Relaxed structures from a DFT study of the reaction Al(CH3)3(g) → Al(CH3)2* + CH3* (dissociative adsorption; Al(CH3)2 goes to the Ga rest atom and CH3 to the Ga adatom) at an adatom and the nearest rest atom (bare Ga and bare Ga) on clean GaN(0001)-2×2 with Ga adatoms

They can include metastable forms and reference structures, such as a clean host or a free molecule. Learned potentials proposed many of the starting structures, and made any amorphous part.

A slab (AlB3C3F9Ga51H18N48), relaxed in r2SCAN+rVV10 with the first 45 atoms held:
133
Lattice="11.0051 0 0 -5.5026 9.5307 0 0 0 27.5" pbc="T T F"
F 3.091 1.156 6
F 8.459 2.099 6
F -0.544 3.099 6
F -2.412 4.332 6
F 2.956 5.276 6
F 4.958 6.276 6
F 3.091 7.509 6
F -2.546 8.453 6
F -0.544 9.453 6
B 3.668 0 6.457
B -1.834 3.177 6.457
B 3.668 6.354 6.457
H 9.171 0 6.987
H 0.917 1.588 6.987
H 6.42 1.588 6.987
H 3.668 3.177 6.987
H 0.917 4.765 6.987
H 6.42 4.765 6.987
H -1.834 6.354 6.987
H -4.585 7.942 6.987
H 0.917 7.942 6.987
N 3.668 0 7.997
N 9.171 0 7.997
N 0.917 1.588 7.997
N 6.42 1.588 7.997
N -1.834 3.177 7.997
N 3.668 3.177 7.997
N 0.917 4.765 7.997
N 6.42 4.765 7.997
N -1.834 6.354 7.997
N 3.668 6.354 7.997
N -4.585 7.942 7.997
N 0.917 7.942 7.997
Ga 1.834 0 8.635
Ga 7.337 0 8.635
Ga -0.917 1.588 8.635
Ga 4.586 1.588 8.635
Ga 1.834 3.177 8.635
Ga 7.337 3.177 8.635
Ga -0.917 4.765 8.635
Ga 4.585 4.765 8.635
Ga -3.668 6.354 8.635
Ga 1.834 6.354 8.635
Ga -0.917 7.942 8.635
Ga 4.585 7.942 8.635
N 1.822 0.005 10.575
N -0.909 1.583 10.58
N 4.588 1.595 10.575
N 1.828 3.171 10.568
N 7.33 3.184 10.578
N -0.915 4.77 10.577
N 4.596 4.761 10.576
N 1.826 6.357 10.581
N 7.333 6.351 10.572
N -0.907 7.937 10.577
N 4.589 7.949 10.579
N 1.834 9.525 10.569
Ga 9.172 0.004 11.229
Ga 6.424 1.591 11.215
Ga 3.664 3.184 11.216
Ga 9.171 3.173 11.211
Ga 0.919 4.764 11.225
Ga -1.834 6.356 11.221
Ga 3.67 6.351 11.209
Ga -4.583 7.948 11.228
Ga 0.918 7.941 11.248
Ga -1.84 9.528 11.201
Ga 0.916 1.586 11.253
Ga 6.419 4.765 11.252
N 6.432 1.589 13.144
N 3.653 3.189 13.143
N -1.845 9.525 13.136
N 9.168 0.007 13.164
N 0.916 1.586 13.215
N 9.17 3.169 13.155
N 0.922 4.759 13.158
N 6.419 4.766 13.221
N 3.671 6.345 13.151
N -1.838 6.36 13.154
N -4.578 7.949 13.164
N 0.92 7.945 13.213
Ga 7.351 0.031 13.827
Ga 4.581 1.593 13.763
Ga 10.066 1.59 13.839
Ga 7.354 3.148 13.823
Ga 1.845 3.193 13.836
Ga -0.919 4.766 13.795
Ga 4.55 4.757 13.83
Ga 1.852 6.324 13.812
Ga -3.654 6.385 13.821
Ga 4.585 7.94 13.802
Ga -0.95 7.95 13.812
Ga -3.65 9.514 13.846
N 4.585 1.599 15.621
N -0.921 4.77 15.67
N 4.583 7.937 15.674
N 7.339 0.036 15.804
N 10.06 1.588 15.812
N 1.85 3.187 15.799
N 7.347 3.151 15.804
N 4.556 4.736 15.812
N 1.852 6.326 15.782
N -3.655 6.385 15.793
N -0.943 7.955 15.778
N -3.641 9.515 15.824
Ga 6.421 4.772 16.099
Ga 0.919 7.938 16.089
Ga 0.915 1.585 16.197
Ga 3.718 0.059 16.549
Ga 6.349 1.603 16.526
Ga -1.823 3.204 16.548
Ga 0.897 4.762 16.529
Ga -1.819 6.354 16.527
Ga 3.68 6.357 16.546
Ga 6.394 7.946 16.55
Ga 3.673 9.505 16.55
Ga 3.707 3.082 16.55
Ga -0.923 4.804 18.184
Ga 4.57 7.92 18.195
H 0.47 2.161 18.312
Ga 4.807 1.265 18.392
H 1.452 0.703 18.718
C 1.245 1.746 18.985
Al 2.881 2.873 19.081
H 2.362 5.265 19.841
H 0.69 1.704 19.931
C 2.997 4.461 20.219
H 4.016 4.854 20.271
C 4.358 1.59 20.382
H 4.781 0.617 20.66
H 3.362 1.56 20.842
H 4.95 2.37 20.856
H 2.674 4.234 21.241

A slab (AlB3C3F9Ga51H18N48), relaxed in r2SCAN+rVV10 with the first 45 atoms held:
133
Lattice="11.0051 0 0 -5.5026 9.5307 0 0 0 27.5" pbc="T T F"
F 3.091 1.156 6
F 8.459 2.099 6
F -0.544 3.099 6
F -2.412 4.332 6
F 2.956 5.276 6
F 4.958 6.276 6
F 3.091 7.509 6
F -2.546 8.453 6
F -0.544 9.453 6
B 3.668 0 6.457
B -1.834 3.177 6.457
B 3.668 6.354 6.457
H 9.171 0 6.987
H 0.917 1.588 6.987
H 6.42 1.588 6.987
H 3.668 3.177 6.987
H 0.917 4.765 6.987
H 6.42 4.765 6.987
H -1.834 6.354 6.987
H -4.585 7.942 6.987
H 0.917 7.942 6.987
N 3.668 0 7.997
N 9.171 0 7.997
N 0.917 1.588 7.997
N 6.42 1.588 7.997
N -1.834 3.177 7.997
N 3.668 3.177 7.997
N 0.917 4.765 7.997
N 6.42 4.765 7.997
N -1.834 6.354 7.997
N 3.668 6.354 7.997
N -4.585 7.942 7.997
N 0.917 7.942 7.997
Ga 1.834 0 8.635
Ga 7.337 0 8.635
Ga -0.917 1.588 8.635
Ga 4.586 1.588 8.635
Ga 1.834 3.177 8.635
Ga 7.337 3.177 8.635
Ga -0.917 4.765 8.635
Ga 4.585 4.765 8.635
Ga -3.668 6.354 8.635
Ga 1.834 6.354 8.635
Ga -0.917 7.942 8.635
Ga 4.585 7.942 8.635
N 1.822 0.006 10.576
N -0.909 1.584 10.58
N 4.588 1.594 10.576
N 1.829 3.172 10.567
N 7.33 3.183 10.577
N -0.913 4.771 10.58
N 4.596 4.761 10.577
N 1.824 6.357 10.581
N 7.336 6.351 10.572
N -0.906 7.936 10.577
N 4.588 7.949 10.578
N 1.834 9.524 10.57
Ga 9.172 0.004 11.227
Ga 6.425 1.589 11.216
Ga 3.664 3.181 11.218
Ga 9.171 3.174 11.212
Ga 0.92 4.763 11.228
Ga 6.421 4.764 11.248
Ga -1.831 6.357 11.225
Ga 3.667 6.352 11.205
Ga -4.584 7.946 11.224
Ga -1.839 9.525 11.199
Ga 0.916 1.589 11.253
Ga 0.916 7.941 11.252
N 6.432 1.586 13.144
N 3.657 3.184 13.146
N 3.666 6.348 13.145
N -1.846 9.519 13.133
N 9.168 0.008 13.164
N 0.917 1.594 13.215
N 9.169 3.17 13.155
N 0.925 4.756 13.164
N 6.423 4.765 13.215
N -1.833 6.363 13.161
N -4.58 7.946 13.158
N 0.917 7.944 13.221
Ga 7.352 0.029 13.829
Ga 4.581 1.582 13.764
Ga 10.065 1.591 13.838
Ga 7.353 3.146 13.822
Ga -0.918 4.764 13.802
Ga 4.553 4.761 13.813
Ga 1.851 6.323 13.817
Ga -3.651 6.384 13.818
Ga 4.584 7.939 13.796
Ga -0.952 7.955 13.83
Ga -3.655 9.515 13.83
Ga 1.851 3.195 13.85
N 4.585 1.577 15.621
N -0.919 4.769 15.675
N 4.583 7.936 15.67
N 7.347 0.025 15.808
N 10.061 1.59 15.811
N 7.34 3.14 15.801
N 1.861 3.192 15.828
N 4.559 4.752 15.781
N 1.85 6.322 15.79
N -3.651 6.381 15.787
N -0.946 7.971 15.812
N -3.652 9.519 15.794
Ga 6.422 4.767 16.09
Ga 0.919 7.934 16.1
Ga 0.915 1.591 16.188
Ga 3.708 0.094 16.55
Ga 6.349 1.575 16.526
Ga -1.821 6.35 16.546
Ga 3.684 6.354 16.529
Ga 6.4 7.947 16.53
Ga 3.68 9.504 16.548
Ga 3.717 3.116 16.551
Ga -1.83 3.202 16.55
Ga 0.892 4.762 16.551
Ga -0.931 4.785 18.196
Ga 4.58 7.91 18.184
H 0.472 1.079 18.321
Ga 4.808 1.909 18.393
H 1.459 2.491 18.83
C 1.248 1.435 19.027
Al 2.879 0.301 19.082
H -3.12 7.426 19.819
H 0.689 1.405 19.971
C -2.501 8.236 20.211
H -1.478 7.856 20.275
C 4.368 1.577 20.384
H 4.792 2.548 20.666
H 3.373 1.605 20.848
H 4.961 0.794 20.85
H -2.842 8.454 21.229
